Relaxed surfaces of BaGeO3 (P212121)

Miller indices refer to the conventional cell with roughly a = 4.6 Å, b = 5.7 Å, c = 12.8 Å. A slab's termination, or an adsorbate's site, needn't be the most stable one. Unless it was free, the lattice is the bulk crystal's, which may come from another functional.

A (001) slab (4 Ba, 4 Ge and 12 O atoms), relaxed in r2SCAN:
20
Lattice="4.625 0 0 0 5.7346 0 0 0 26.7622" pbc="T T F"
O 3.429 0.497 8.033
Ba 1.04 4.725 8.449
O 3.419 3.43 8.973
Ge 3.132 1.739 9.161
O 1.34 1.699 9.515
O 3.648 1.298 10.853
Ge 0.797 1.138 11.135
O 1.078 5.161 11.195
Ba 3.325 3.93 11.925
O 1.147 2.188 12.453
O 3.478 5.056 14.309
Ba 1.3 1.063 14.837
O 3.547 2.294 15.567
Ge 3.828 4.005 15.627
O 0.977 4.165 15.909
O 3.285 4.567 17.248
Ge 1.493 4.607 17.601
O 1.206 0.563 17.789
Ba 3.585 1.858 18.313
O 1.196 3.364 18.73

A (001) slab (8 Ba, 8 Ge and 24 O atoms), relaxed in r2SCAN with the first 22 atoms held:
40
Lattice="4.625 0 0 0 5.7346 0 0 0 39.6367" pbc="T T F"
O 1.128 2.205 12.425
O 3.497 5.072 14.337
Ba 1.279 1.049 14.805
O 3.531 2.279 15.461
Ge 3.821 3.972 15.619
O 0.972 4.092 15.945
O 3.285 4.51 17.254
Ge 1.508 4.63 17.58
O 1.219 0.588 17.738
Ba 3.592 1.819 18.394
O 1.184 3.53 18.862
O 3.441 0.663 20.775
Ba 1.033 4.686 21.242
O 3.406 3.455 21.899
Ge 3.117 1.763 22.057
O 1.34 1.643 22.383
O 3.653 1.224 23.691
Ge 0.804 1.105 24.017
O 1.094 5.147 24.175
Ba 3.346 3.916 24.832
O 1.128 2.205 25.299
O 3.497 5.072 27.212
O 3.417 0.491 8.023
Ba 1.025 4.716 8.452
O 3.402 3.422 8.981
Ge 3.117 1.73 9.155
O 1.323 1.679 9.499
O 3.632 1.281 10.845
Ge 0.782 1.132 11.125
O 1.07 5.159 11.211
Ba 3.322 3.916 11.941
Ba 1.303 1.049 27.696
O 3.555 2.291 28.425
Ge 3.843 4 28.512
O 0.993 4.149 28.791
O 3.302 4.546 30.137
Ge 1.508 4.597 30.482
O 1.223 0.555 30.656
Ba 3.6 1.848 31.185
O 1.208 3.358 31.614
